Relaxed structures from a DFT study of one Hf atom on free-standing monolayer 1H-MoS2 with two neighbouring S vacancies in the upper face

They can include metastable forms and reference structures, such as a clean host or a free molecule. Learned potentials proposed many of the starting structures, and made any amorphous part.

A slab (HfMo27S52, net moment 2 μB), relaxed in r2SCAN+rVV10:
80
Lattice="14.2758 8.2421 0 -14.2758 8.2421 0 0 0 17" pbc="T T F"
S -0.799 1.485 6.75
S 0.793 15.114 6.721
S 2.374 1.482 6.906
S 11.84 6.842 6.876
S -10.246 6.86 6.915
S 2.464 12.319 6.894
S -0.861 12.354 6.949
S -5.545 4.142 7.042
S -2.406 4.164 6.958
S 0.815 4.169 6.968
S -0.804 6.921 7.039
S 0.78 9.631 7.038
S 10.301 9.645 6.969
S 5.608 12.348 7.01
S 3.976 4.12 7.108
S 7.129 4.135 7.131
S -7.134 6.91 7.069
S -3.98 6.916 7.072
S 2.393 6.882 7.072
S 5.565 6.859 7.113
S 8.731 6.881 7.085
S 3.989 9.596 7.052
S 7.157 9.605 7.064
S -8.749 9.659 7.1
S -5.572 9.654 7.12
S -2.396 9.652 7.081
S -3.987 12.381 7.086
Mo 13.496 7.872 8.214
Mo -11.966 7.807 8.316
Mo 0.825 13.304 8.342
Mo -2.319 2.286 8.428
Mo 0.705 2.256 8.404
Mo -0.8 5.035 8.533
Mo 3.967 13.281 8.489
Mo -2.343 13.358 8.548
Mo 3.885 2.266 8.63
Mo -3.956 5.05 8.588
Mo 2.363 5.034 8.611
Mo -7.133 5.054 8.597
Mo -8.77 7.799 8.594
Mo -5.562 7.806 8.65
Mo -2.379 7.813 8.625
Mo 0.791 7.805 8.606
Mo 3.968 7.794 8.641
Mo 10.398 7.834 8.553
Mo 5.57 10.541 8.6
Mo 8.757 10.549 8.592
Mo -0.782 10.588 8.594
Mo 2.384 10.559 8.556
Mo 5.543 5.039 8.684
Mo 8.741 5.066 8.661
Mo 7.164 7.801 8.65
Mo -7.164 10.548 8.682
Mo -3.96 10.569 8.658
S -10.51 6.873 10.023
S 2.34 12.477 10.033
S 2.019 1.17 10.093
S -2.324 4.047 10.068
S 0.72 4.009 10.059
S -0.79 6.845 10.141
S 12.192 7.047 10.064
S 0.807 9.663 10.139
S 10.457 9.65 10.08
S 5.521 12.399 10.115
S -0.687 12.551 10.089
S -5.534 4.136 10.151
S 3.903 4.093 10.2
S 7.147 4.144 10.235
S -7.188 6.877 10.168
S -3.954 6.865 10.177
S 2.356 6.869 10.178
S 5.558 6.896 10.213
S 8.822 6.933 10.17
S -8.805 9.594 10.192
S -5.551 9.634 10.22
S -2.342 9.661 10.182
S 3.955 9.664 10.155
S 7.172 9.653 10.173
S -3.89 12.442 10.176
Hf 0.65 15.193 10.279

A slab (HfMo27S52), relaxed in r2SCAN+rVV10:
80
Lattice="14.2758 8.2421 0 -14.2758 8.2421 0 0 0 17" pbc="T T F"
Hf 0.786 0.455 6.197
S 2.578 1.491 7.32
S -0.923 1.412 7.502
S 0.8 4.182 7.51
S -10.257 6.845 7.51
S 11.898 6.868 7.547
S 0.764 14.977 7.498
S -2.444 4.191 7.551
S 4.02 4.175 7.637
S -7.124 6.877 7.647
S -0.812 6.896 7.632
S 2.393 6.877 7.648
S -8.651 9.637 7.637
S 10.218 9.619 7.577
S -0.836 12.281 7.577
S 2.407 12.271 7.551
S 5.565 12.334 7.631
S -5.579 4.128 7.65
S 7.164 4.136 7.691
S -3.991 6.896 7.663
S 5.572 6.873 7.692
S 8.727 6.87 7.675
S -5.538 9.632 7.692
S -2.399 9.608 7.672
S 0.786 9.589 7.651
S 3.977 9.58 7.663
S 7.122 9.603 7.672
S -3.963 12.365 7.674
Mo 0.864 2.195 8.884
Mo -11.947 7.896 8.883
Mo -2.442 2.313 9.023
Mo 0.781 13.214 9.023
Mo -0.754 16.046 8.985
Mo 3.971 2.292 9.125
Mo -0.816 5.011 9.114
Mo 3.93 13.272 9.114
Mo -7.159 5.043 9.201
Mo -3.982 5.046 9.188
Mo 2.37 5.01 9.152
Mo 5.566 5.041 9.239
Mo 8.75 5.052 9.243
Mo -8.753 7.79 9.15
Mo -5.566 7.792 9.234
Mo -2.389 7.78 9.22
Mo 0.788 7.764 9.202
Mo 3.966 7.769 9.235
Mo 7.154 7.79 9.244
Mo 10.363 7.811 9.165
Mo -7.128 10.542 9.238
Mo -3.952 10.543 9.244
Mo -0.796 10.522 9.203
Mo 2.378 10.513 9.188
Mo 5.543 10.526 9.219
Mo 8.714 10.534 9.203
Mo -2.33 13.31 9.165
S 2.194 1.268 10.597
S 0.734 3.932 10.58
S -10.506 6.912 10.578
S -2.351 4.045 10.676
S 3.926 4.073 10.735
S -0.795 6.803 10.731
S 12.114 6.994 10.68
S -8.785 9.605 10.735
S 10.407 9.634 10.708
S -0.73 12.438 10.708
S 2.327 12.427 10.676
S 5.494 12.395 10.73
S -5.561 4.128 10.756
S 7.153 4.13 10.802
S 2.356 6.809 10.756
S -7.202 6.878 10.756
S -3.972 6.853 10.777
S 5.559 6.867 10.801
S 8.8 6.902 10.771
S -5.55 9.623 10.801
S -2.362 9.615 10.788
S 0.795 9.605 10.757
S 3.949 9.619 10.778
S 7.146 9.632 10.787
S -3.898 12.412 10.771

A slab (HfMo27S52, net moment 2 μB), relaxed in r2SCAN+rVV10:
80
Lattice="14.2758 8.2421 0 -14.2758 8.2421 0 0 0 17" pbc="T T F"
Hf -1.215 14.144 6.352
S 11.486 7.566 6.497
S 0.951 15.009 7.003
S -0.813 1.518 7.176
S 2.378 1.381 7.341
S -2.409 4.205 7.415
S 0.813 4.155 7.411
S -10.259 6.876 7.376
S 8.647 6.89 7.389
S 10.225 9.826 7.383
S -0.679 12.077 7.401
S 2.447 12.26 7.382
S -3.89 12.377 7.413
S 3.964 4.103 7.494
S -5.569 4.17 7.512
S 2.396 6.839 7.535
S -7.122 6.883 7.507
S -3.969 6.881 7.531
S -0.784 6.885 7.517
S 5.529 6.855 7.511
S 0.84 9.516 7.527
S -8.722 9.624 7.476
S -5.538 9.618 7.507
S -2.373 9.557 7.517
S 3.983 9.576 7.527
S 7.12 9.636 7.494
S 5.593 12.345 7.482
S -7.144 12.355 7.47
Mo -0.939 15.902 8.267
Mo 0.686 2.269 8.834
Mo -11.998 7.714 8.777
Mo 10.357 7.868 8.766
Mo 0.859 13.288 8.792
Mo -2.306 2.342 8.851
Mo 8.773 5.071 8.948
Mo -2.211 13.227 8.926
Mo -0.794 5.015 9.004
Mo -8.75 7.794 9.015
Mo 7.146 7.791 9.025
Mo -10.358 10.487 8.997
Mo -7.136 10.538 9.042
Mo -3.933 10.556 9.036
Mo 8.714 10.57 9.038
Mo 3.954 13.282 8.953
Mo -3.962 5.039 9.063
Mo 2.371 4.986 9.051
Mo 5.556 5.016 9.051
Mo -7.146 5.058 9.068
Mo 0.816 7.736 9.1
Mo -5.553 7.797 9.08
Mo -2.378 7.77 9.093
Mo 3.972 7.758 9.095
Mo -0.75 10.439 9.067
Mo 2.393 10.514 9.052
Mo 5.555 10.531 9.069
S 12.152 7.016 10.17
S -12.149 9.446 10.41
S 10.462 9.592 10.436
S 0.719 3.964 10.531
S -10.488 6.891 10.458
S 8.873 6.924 10.456
S -0.652 12.441 10.487
S -3.882 12.46 10.515
S 2.333 12.478 10.499
S -2.317 4.023 10.551
S 3.949 4.045 10.593
S -5.55 4.125 10.625
S -0.791 6.804 10.625
S 2.391 6.792 10.648
S 5.594 6.843 10.617
S -7.184 6.896 10.616
S -3.97 6.854 10.643
S -8.772 9.61 10.58
S -2.378 9.629 10.634
S 0.831 9.587 10.647
S 3.97 9.621 10.635
S 7.165 9.604 10.611
S -5.537 9.657 10.607
S -7.069 12.396 10.563
S 5.504 12.399 10.587

A slab (HfMo27S52, net moment 2 μB), relaxed in r2SCAN+rVV10:
80
Lattice="14.2758 8.2421 0 -14.2758 8.2421 0 0 0 17" pbc="T T F"
Hf -13.508 8.683 6.201
S 2.57 1.484 7.379
S -0.932 1.421 7.458
S -2.445 4.189 7.543
S 0.804 4.172 7.507
S -10.261 6.852 7.507
S 2.405 12.271 7.544
S 0.767 14.962 7.453
S -2.392 15.102 7.52
S -5.58 4.128 7.641
S 4.024 4.173 7.635
S -7.125 6.878 7.643
S -0.81 6.892 7.623
S 2.394 6.873 7.644
S -8.649 9.639 7.635
S 0.786 9.586 7.642
S 10.214 9.618 7.563
S -0.838 12.277 7.564
S 5.564 12.335 7.622
S 7.162 4.134 7.69
S -3.991 6.895 7.656
S 5.571 6.871 7.687
S 8.723 6.867 7.664
S -5.539 9.63 7.687
S -2.398 9.606 7.664
S 3.976 9.579 7.656
S 7.12 9.603 7.664
S -3.967 12.361 7.664
Mo 0.86 2.186 8.886
Mo -11.954 7.894 8.885
Mo -0.76 16.041 8.944
Mo -2.438 2.302 9.008
Mo 0.775 13.221 9.008
Mo 3.989 2.301 9.134
Mo -0.814 5.008 9.106
Mo 2.372 5.008 9.149
Mo -8.752 7.791 9.148
Mo 10.362 7.808 9.149
Mo -2.332 13.31 9.149
Mo 3.93 13.274 9.105
Mo -7.159 5.042 9.194
Mo -3.982 5.043 9.178
Mo 5.567 5.043 9.238
Mo 8.751 5.051 9.236
Mo -5.564 7.791 9.229
Mo -2.387 7.777 9.211
Mo 0.788 7.762 9.194
Mo 3.966 7.769 9.229
Mo 7.155 7.791 9.237
Mo -7.124 10.54 9.238
Mo -3.95 10.541 9.237
Mo -0.795 10.521 9.193
Mo 2.377 10.513 9.179
Mo 5.542 10.527 9.211
Mo 8.715 10.533 9.192
S 2.199 1.269 10.6
S 0.733 3.929 10.575
S -10.507 6.911 10.573
S -2.35 4.036 10.662
S -5.56 4.126 10.747
S 3.928 4.084 10.741
S -0.794 6.799 10.723
S -7.2 6.875 10.75
S -8.774 9.6 10.741
S 0.794 9.605 10.748
S 10.411 9.63 10.694
S -0.73 12.443 10.694
S 2.321 12.43 10.661
S 5.492 12.396 10.722
S -2.153 15.24 10.656
S 7.157 4.131 10.799
S -3.969 6.849 10.77
S 2.355 6.81 10.75
S 5.56 6.872 10.797
S 8.803 6.904 10.761
S -5.544 9.62 10.797
S -2.358 9.613 10.779
S 3.948 9.622 10.77
S 7.147 9.634 10.778
S -3.894 12.412 10.761

A slab (HfMo27S52, net moment 2 μB), relaxed in r2SCAN+rVV10:
80
Lattice="14.2758 8.2421 0 -14.2758 8.2421 0 0 0 17" pbc="T T F"
S -0.791 1.843 6.63
S -2.704 14.897 6.745
S -2.462 4.298 7.026
S 10.19 9.701 6.984
S 2.5 12.227 7.042
S 2.394 1.454 7.082
S 0.841 4.222 7.114
S -10.241 6.87 7.11
S 8.611 6.861 7.133
S -0.845 12.242 7.06
S 3.975 4.135 7.233
S 7.118 4.12 7.245
S -5.598 4.184 7.151
S 5.524 6.839 7.228
S -7.13 6.909 7.214
S -4.005 6.943 7.208
S -0.815 6.929 7.177
S 2.383 6.866 7.221
S 3.994 9.545 7.189
S -8.727 9.645 7.236
S -2.413 9.61 7.223
S 0.785 9.576 7.196
S 7.086 9.611 7.161
S -4.008 12.31 7.199
S 5.566 12.361 7.178
S 0.842 15.009 7.226
S -5.576 9.64 7.257
Hf 13.124 8.076 7.83
Mo -2.417 2.408 8.418
Mo 0.695 2.328 8.519
Mo 10.268 7.862 8.536
Mo 0.845 13.021 8.543
Mo -11.834 7.842 8.607
Mo -2.345 13.288 8.632
Mo -7.151 5.061 8.743
Mo -3.993 5.079 8.704
Mo -0.823 5.051 8.655
Mo 7.118 7.795 8.745
Mo -0.804 10.521 8.746
Mo 2.414 10.469 8.715
Mo 5.546 10.525 8.741
Mo 8.7 10.565 8.66
Mo 3.948 13.275 8.684
Mo 3.917 2.297 8.753
Mo 2.364 5.035 8.766
Mo 5.543 5.037 8.807
Mo 8.733 5.067 8.751
Mo -8.731 7.791 8.754
Mo -5.568 7.808 8.801
Mo -2.399 7.795 8.775
Mo 0.78 7.771 8.763
Mo 3.963 7.762 8.789
Mo -7.155 10.549 8.814
Mo -3.971 10.544 8.799
Mo 0.233 15.142 9.638
S 12.086 7.071 10.023
S 10.424 9.669 10.086
S 2.134 1.332 10.207
S -2.362 4.038 10.162
S 0.681 4.019 10.206
S -10.409 6.876 10.247
S 8.807 6.952 10.235
S 2.373 12.34 10.223
S -5.553 4.118 10.265
S 3.923 4.099 10.343
S -0.811 6.821 10.291
S 2.35 6.846 10.339
S -7.17 6.869 10.334
S -3.973 6.853 10.328
S 5.566 6.878 10.347
S -8.785 9.611 10.332
S -2.367 9.628 10.34
S 0.799 9.611 10.297
S 3.976 9.608 10.32
S 7.168 9.644 10.279
S 5.52 12.381 10.275
S -3.896 12.45 10.279
S -0.756 12.462 10.257
S 7.163 4.156 10.351
S -5.56 9.639 10.37

A slab (HfMo27S52), relaxed in r2SCAN+rVV10:
80
Lattice="14.2758 8.2421 0 -14.2758 8.2421 0 0 0 17" pbc="T T F"
Hf 0.1 0.226 6.44
S -1.13 2.174 6.473
S 2.247 1.34 7.118
S 1.04 14.645 7.146
S 0.801 4.304 7.174
S -10.194 6.785 7.226
S 10.234 9.683 7.233
S -2.125 15.255 7.238
S 7.17 4.144 7.337
S 3.975 4.173 7.253
S -2.539 4.383 7.25
S 8.782 6.902 7.328
S -8.677 9.591 7.257
S -0.75 12.234 7.315
S -3.905 12.392 7.339
S -5.588 4.164 7.39
S -7.111 6.87 7.392
S 2.401 6.896 7.392
S 5.581 6.878 7.38
S -4.001 6.95 7.406
S -0.808 6.984 7.356
S -5.53 9.641 7.377
S -2.375 9.625 7.403
S 0.827 9.587 7.434
S 4.006 9.563 7.436
S 7.131 9.619 7.386
S 2.468 12.163 7.352
S 5.581 12.317 7.408
Mo 0.409 2.379 8.487
Mo -2.37 2.457 8.596
Mo -11.925 7.626 8.649
Mo 3.935 2.272 8.665
Mo -0.823 5.096 8.802
Mo 10.439 7.868 8.795
Mo 0.858 13.107 8.837
Mo -2.256 13.334 8.829
Mo 2.362 5 8.85
Mo 5.556 5.019 8.881
Mo -4.011 5.11 8.94
Mo 8.785 5.073 8.88
Mo -8.755 7.786 8.871
Mo 7.195 7.782 8.922
Mo -7.15 10.548 8.879
Mo -3.947 10.576 8.933
Mo 8.738 10.55 8.901
Mo 3.956 13.251 8.898
Mo -0.314 15.737 8.855
Mo -7.148 5.048 8.962
Mo 3.999 7.743 8.973
Mo -5.568 7.832 8.963
Mo -2.394 7.817 8.966
Mo 0.798 7.768 8.963
Mo -0.78 10.509 8.966
Mo 2.426 10.457 9.001
Mo 5.577 10.503 8.985
S 1.024 0.674 10.209
S 0.683 3.938 10.278
S 10.525 9.685 10.31
S -2.145 15.238 10.34
S 3.897 3.977 10.355
S -2.328 4.076 10.354
S 7.163 4.138 10.429
S -10.452 6.915 10.369
S 8.878 6.925 10.407
S -8.865 9.642 10.355
S -3.871 12.461 10.424
S -5.55 4.116 10.503
S -0.803 6.823 10.477
S 2.381 6.768 10.486
S 5.612 6.809 10.484
S -7.195 6.912 10.489
S -3.986 6.905 10.531
S -2.394 9.649 10.523
S 0.798 9.576 10.544
S 7.213 9.592 10.502
S -5.581 9.688 10.485
S -0.751 12.425 10.458
S 2.393 12.369 10.498
S 5.531 12.376 10.506
S 4.015 9.555 10.56

A slab (HfMo27S52, net moment 2 μB), relaxed in r2SCAN+rVV10:
80
Lattice="14.2758 8.2421 0 -14.2758 8.2421 0 0 0 17" pbc="T T F"
S -0.807 1.405 6.666
S 0.827 4.149 6.84
S -2.368 4.26 6.774
S -10.292 6.865 6.823
S -11.832 9.595 6.761
S -8.669 9.628 6.849
S 10.235 9.559 6.791
S 2.412 12.331 6.85
S 0.809 15.102 6.769
S -5.558 4.131 6.889
S 7.156 4.141 6.944
S 3.99 4.174 6.882
S -7.127 6.883 6.903
S -3.967 6.909 6.908
S -0.762 6.898 6.917
S 8.731 6.859 6.93
S -5.525 9.644 6.931
S -2.365 9.627 6.937
S 0.814 9.612 6.939
S 3.986 9.599 6.948
S 7.141 9.617 6.937
S -0.802 12.343 6.867
S -3.935 12.381 6.944
S 5.561 12.358 6.911
S -2.352 15.115 6.851
S 2.409 6.851 6.959
S 5.571 6.88 6.958
Mo 0.779 2.185 8.236
Mo -2.412 2.352 8.186
Mo 3.992 2.303 8.338
Mo -11.981 7.832 8.287
Mo 13.595 7.926 8.277
Mo 0.814 13.275 8.338
Mo -3.967 5.049 8.424
Mo -0.777 5.02 8.405
Mo -8.746 7.808 8.421
Mo 10.366 7.8 8.421
Mo 8.761 10.544 8.448
Mo 3.949 13.304 8.424
Mo 2.389 4.981 8.478
Mo 5.56 5.039 8.498
Mo -7.136 5.051 8.458
Mo -5.551 7.804 8.474
Mo -2.363 7.786 8.48
Mo 0.814 7.776 8.496
Mo 3.984 7.78 8.519
Mo 7.168 7.794 8.503
Mo -7.13 10.538 8.474
Mo -3.942 10.549 8.499
Mo -0.773 10.547 8.48
Mo 2.399 10.545 8.478
Mo 5.566 10.543 8.493
Mo -5.523 13.291 8.498
Mo -2.315 13.318 8.462
S -10.44 6.956 9.904
S 12.094 7.013 9.936
S 10.489 9.635 9.946
S 0.729 3.889 10.005
S 3.944 4.03 10.006
S -5.538 4.135 9.998
S -2.349 4.081 9.954
S -0.776 6.823 10.013
S 2.384 6.82 10.047
S -7.172 6.891 10.003
S -3.965 6.862 10.014
S 8.801 6.897 10.027
S -8.796 9.619 9.975
S -5.55 9.628 10.041
S -2.352 9.622 10.045
S 0.813 9.629 10.039
S 7.187 9.645 10.037
S -7.122 12.361 10.045
S -3.904 12.404 10.039
S -0.716 12.446 9.993
S 2.354 12.447 9.98
S 5.533 12.41 10.011
S 5.579 6.866 10.068
S -13.353 8.651 10.059
S 3.976 9.638 10.055
Hf -0.984 1.907 10.334

A slab (HfMo27S52, net moment 2 μB), relaxed in r2SCAN+rVV10:
80
Lattice="14.2758 8.2421 0 -14.2758 8.2421 0 0 0 17" pbc="T T F"
S -0.788 1.415 6.722
S -11.795 9.609 6.75
S -2.351 4.228 6.95
S 0.8 4.228 6.876
S 11.859 6.86 6.914
S 10.232 9.608 6.894
S 0.892 15.104 6.906
S 7.155 4.148 7.043
S -5.53 4.169 7.038
S 3.997 4.157 6.969
S -10.277 6.87 6.968
S -7.085 6.895 7.04
S 8.685 6.871 7.01
S -8.671 9.661 6.958
S -3.924 6.908 7.082
S -0.765 6.922 7.087
S 2.388 6.9 7.086
S 5.534 6.901 7.064
S -5.501 9.648 7.073
S 7.111 9.649 7.052
S -2.334 9.658 7.121
S 0.812 9.659 7.132
S 3.952 9.652 7.114
S -3.929 12.383 7.069
S -0.74 12.407 7.101
S 2.375 12.397 7.11
S 5.559 12.389 7.072
Mo 0.865 2.278 8.214
Mo -2.371 2.292 8.344
Mo 13.54 7.875 8.315
Mo 3.934 2.282 8.429
Mo -11.88 7.922 8.404
Mo -0.74 5.01 8.549
Mo -8.72 7.834 8.533
Mo 10.313 7.826 8.489
Mo -3.92 5.042 8.594
Mo 2.381 4.98 8.553
Mo 5.553 5.043 8.593
Mo -7.117 5.072 8.607
Mo 8.739 5.067 8.597
Mo -5.524 7.813 8.626
Mo 7.139 7.807 8.6
Mo -7.129 10.561 8.588
Mo 5.561 10.568 8.641
Mo 8.748 10.558 8.556
Mo 3.974 13.338 8.612
Mo -2.341 13.355 8.594
Mo 0.815 13.404 8.631
Mo -2.347 7.804 8.659
Mo 0.812 7.798 8.662
Mo 3.969 7.797 8.651
Mo -3.939 10.573 8.651
Mo -0.763 10.589 8.684
Mo 2.388 10.581 8.685
S 12.002 7.084 10.022
S 10.43 9.636 10.033
S 0.802 3.82 10.063
S -2.268 3.978 10.089
S 3.924 4.02 10.081
S -5.516 4.129 10.139
S -7.157 6.921 10.141
S 8.773 6.92 10.114
S -10.368 7.031 10.059
S -8.814 9.649 10.068
S 0.8 15.569 10.095
S 7.144 4.142 10.151
S -0.76 6.807 10.177
S 2.389 6.795 10.171
S -3.942 6.857 10.183
S 5.569 6.864 10.173
S 0.811 9.64 10.237
S 3.989 9.64 10.214
S 7.188 9.644 10.155
S -5.558 9.651 10.178
S -2.361 9.65 10.221
S -3.93 12.446 10.169
S 5.567 12.427 10.178
S -0.769 12.488 10.193
S 2.389 12.475 10.201
Hf -0.643 1.495 10.278

A slab (HfMo27S52, net moment 2 μB), relaxed in r2SCAN+rVV10:
80
Lattice="14.2758 8.2421 0 -14.2758 8.2421 0 0 0 17" pbc="T T F"
S 2.412 1.415 6.72
S -0.857 1.367 6.751
S 0.822 4.226 6.876
S 3.974 4.228 6.947
S -10.237 6.86 6.915
S -8.608 9.607 6.893
S 0.732 15.105 6.907
S -5.531 4.149 7.042
S -2.374 4.158 6.968
S 7.153 4.168 7.036
S -7.061 6.871 7.01
S 8.709 6.895 7.038
S 10.295 9.661 6.957
S -2.374 15.111 6.968
S -3.911 6.901 7.063
S -0.765 6.9 7.085
S 2.388 6.921 7.084
S 5.547 6.908 7.079
S -5.487 9.649 7.051
S 7.125 9.648 7.071
S -2.329 9.652 7.113
S 0.811 9.66 7.13
S 3.958 9.658 7.118
S -3.935 12.388 7.071
S -0.751 12.398 7.109
S 2.364 12.407 7.1
S 5.553 12.383 7.068
Mo 0.76 2.276 8.214
Mo -11.916 7.877 8.317
Mo -10.281 10.534 8.341
Mo -2.311 2.283 8.428
Mo 13.503 7.921 8.405
Mo 2.363 5.009 8.547
Mo -8.69 7.825 8.489
Mo 10.343 7.834 8.532
Mo -3.929 5.043 8.592
Mo -0.757 4.98 8.553
Mo 5.543 5.042 8.592
Mo -7.115 5.067 8.597
Mo 8.74 5.072 8.605
Mo -5.516 7.807 8.6
Mo -2.346 7.797 8.65
Mo 7.148 7.813 8.623
Mo -7.124 10.558 8.555
Mo -3.938 10.568 8.641
Mo 5.563 10.573 8.648
Mo 8.752 10.56 8.586
Mo -2.35 13.338 8.612
Mo 0.809 13.404 8.631
Mo 3.965 13.355 8.594
Mo 0.812 7.798 8.66
Mo 3.971 7.804 8.656
Mo -0.764 10.581 8.684
Mo 2.387 10.589 8.682
S -10.378 7.082 10.023
S -8.808 9.636 10.033
S 0.821 3.82 10.063
S -2.301 4.021 10.08
S 3.891 3.978 10.087
S -5.521 4.142 10.15
S 7.139 4.129 10.138
S -7.149 6.92 10.114
S 8.78 6.921 10.14
S 11.991 7.031 10.06
S 10.437 9.649 10.067
S 0.825 15.568 10.095
S -0.765 6.795 10.17
S 2.384 6.807 10.175
S -3.945 6.864 10.173
S 5.566 6.857 10.18
S -5.564 9.644 10.154
S -2.365 9.64 10.213
S 0.813 9.64 10.235
S 3.985 9.649 10.218
S 7.181 9.65 10.176
S -3.943 12.427 10.177
S 5.554 12.445 10.168
S -0.765 12.474 10.2
S 2.393 12.486 10.192
Hf 2.273 1.502 10.279

A slab (HfMo27S52, net moment 2 μB), relaxed in r2SCAN+rVV10:
80
Lattice="14.2758 8.2421 0 -14.2758 8.2421 0 0 0 17" pbc="T T F"
S 2.43 1.405 6.666
S -0.791 1.399 6.769
S 3.972 4.249 6.79
S -10.286 6.861 6.84
S 11.902 6.889 6.821
S -8.592 9.572 6.773
S 10.283 9.639 6.848
S -0.792 12.344 6.848
S 0.761 15.1 6.761
S -5.548 4.14 6.938
S 0.801 4.13 6.85
S -2.375 4.174 6.866
S 7.167 4.157 6.888
S -7.111 6.862 6.916
S -3.946 6.886 6.935
S -0.775 6.868 6.943
S 2.385 6.902 6.929
S 5.569 6.9 6.936
S 8.732 6.899 6.91
S -5.499 9.632 6.907
S -2.35 9.614 6.929
S 0.819 9.625 6.943
S 7.131 9.641 6.947
S -3.941 12.381 6.902
S 2.431 12.351 6.881
S 3.983 9.628 6.957
S 5.539 12.381 6.958
Mo -11.962 7.884 8.236
Mo -10.222 10.563 8.185
Mo 0.877 2.157 8.277
Mo -2.376 2.308 8.337
Mo 13.584 7.869 8.286
Mo 0.809 13.285 8.338
Mo 2.382 5.016 8.42
Mo 5.562 5.033 8.447
Mo -8.729 7.814 8.405
Mo 10.358 7.821 8.423
Mo -7.109 10.562 8.423
Mo -2.33 13.321 8.421
Mo -3.944 5.047 8.479
Mo -0.774 4.997 8.461
Mo -7.138 5.058 8.495
Mo 8.753 5.063 8.457
Mo -5.541 7.805 8.479
Mo -2.359 7.79 8.497
Mo 0.807 7.788 8.497
Mo 3.976 7.788 8.502
Mo 7.158 7.802 8.492
Mo 8.744 10.543 8.477
Mo -3.931 10.556 8.473
Mo -0.774 10.557 8.473
Mo 2.395 10.558 8.497
Mo 5.556 10.553 8.519
Mo 3.93 13.334 8.477
S 0.837 3.913 9.936
S 3.91 3.991 9.945
S 12.054 6.972 9.903
S -2.329 4.048 9.991
S -5.533 4.132 10.038
S 7.161 4.138 9.997
S -0.771 6.829 10.038
S 2.383 6.823 10.026
S 5.569 6.846 10.036
S -7.168 6.911 10.012
S -3.956 6.876 10.044
S 8.791 6.896 10.01
S -10.461 7.074 10.005
S -8.756 9.645 9.953
S -2.353 9.643 10.04
S 0.8 9.638 10.044
S 10.413 9.63 9.979
S -5.54 9.654 10.013
S -3.911 12.416 10.002
S 5.525 12.419 10.046
S -0.737 12.459 9.974
S 2.329 12.462 10.006
S 0.703 0.405 10.058
S 3.967 9.628 10.067
S 7.169 9.63 10.054
Hf -11.321 9.549 10.334

A slab (HfMo27S52, net moment 2 μB), relaxed in r2SCAN+rVV10:
80
Lattice="14.2758 8.2421 0 -14.2758 8.2421 0 0 0 17" pbc="T T F"
S -11.591 9.464 6.705
S 0.815 4.312 6.929
S 0.837 15.029 6.924
S 4.096 4.234 6.969
S -2.403 4.257 7.042
S -10.214 6.808 6.981
S -8.53 9.598 6.965
S 10.192 9.569 7.024
S 2.414 12.322 7.048
S -5.551 4.149 7.137
S -7.076 6.871 7.104
S -3.951 6.895 7.147
S -0.781 6.904 7.141
S 2.442 6.926 7.099
S 5.615 6.924 7.118
S -5.461 9.624 7.119
S -2.343 9.611 7.144
S 0.822 9.607 7.133
S 3.989 9.629 7.128
S 7.11 9.619 7.126
S -0.778 12.314 7.057
S -7.049 12.398 7.1
S -3.918 12.368 7.122
S 5.582 12.356 7.111
S -2.304 15.142 7.106
S 8.792 6.89 7.158
S -0.799 1.388 7.552
Hf 1.299 2.353 8.295
Mo -11.906 7.75 8.402
Mo -10.131 10.586 8.394
Mo -2.667 2.447 8.536
Mo 0.795 13.279 8.529
Mo 2.473 5.05 8.572
Mo 5.614 5.069 8.632
Mo -8.701 7.806 8.588
Mo -7.066 10.541 8.631
Mo 3.968 13.291 8.613
Mo -7.136 5.061 8.677
Mo -3.957 5.072 8.699
Mo -0.79 5.055 8.665
Mo -5.527 7.809 8.693
Mo -2.357 7.796 8.712
Mo 0.832 7.777 8.685
Mo 4.011 7.808 8.686
Mo 7.178 7.806 8.699
Mo 10.396 7.82 8.689
Mo -3.912 10.546 8.698
Mo -0.756 10.534 8.684
Mo 2.401 10.541 8.672
Mo 5.553 10.546 8.694
Mo 8.673 10.532 8.673
Mo -5.487 13.29 8.683
Mo -2.322 13.295 8.653
Mo -0.58 15.789 8.664
Mo -0.669 2.152 9.984
S 4 4.033 10.095
S -10.409 6.953 10.075
S -8.755 9.642 10.104
S 0.809 4.049 10.226
S -5.569 4.136 10.231
S 2.434 6.824 10.208
S -7.169 6.91 10.211
S -0.756 6.862 10.24
S 5.592 6.864 10.237
S 8.801 6.884 10.236
S -13.276 8.73 10.22
S -5.528 9.646 10.239
S 0.832 9.617 10.241
S 10.291 9.643 10.222
S -7.099 12.37 10.204
S -3.895 12.392 10.238
S -0.713 12.437 10.192
S 5.526 12.411 10.219
S 2.348 12.457 10.163
S -2.316 4.1 10.295
S -3.96 6.89 10.267
S -2.333 9.638 10.264
S 3.972 9.638 10.251
S 7.128 9.63 10.263
S -2.202 15.116 10.254
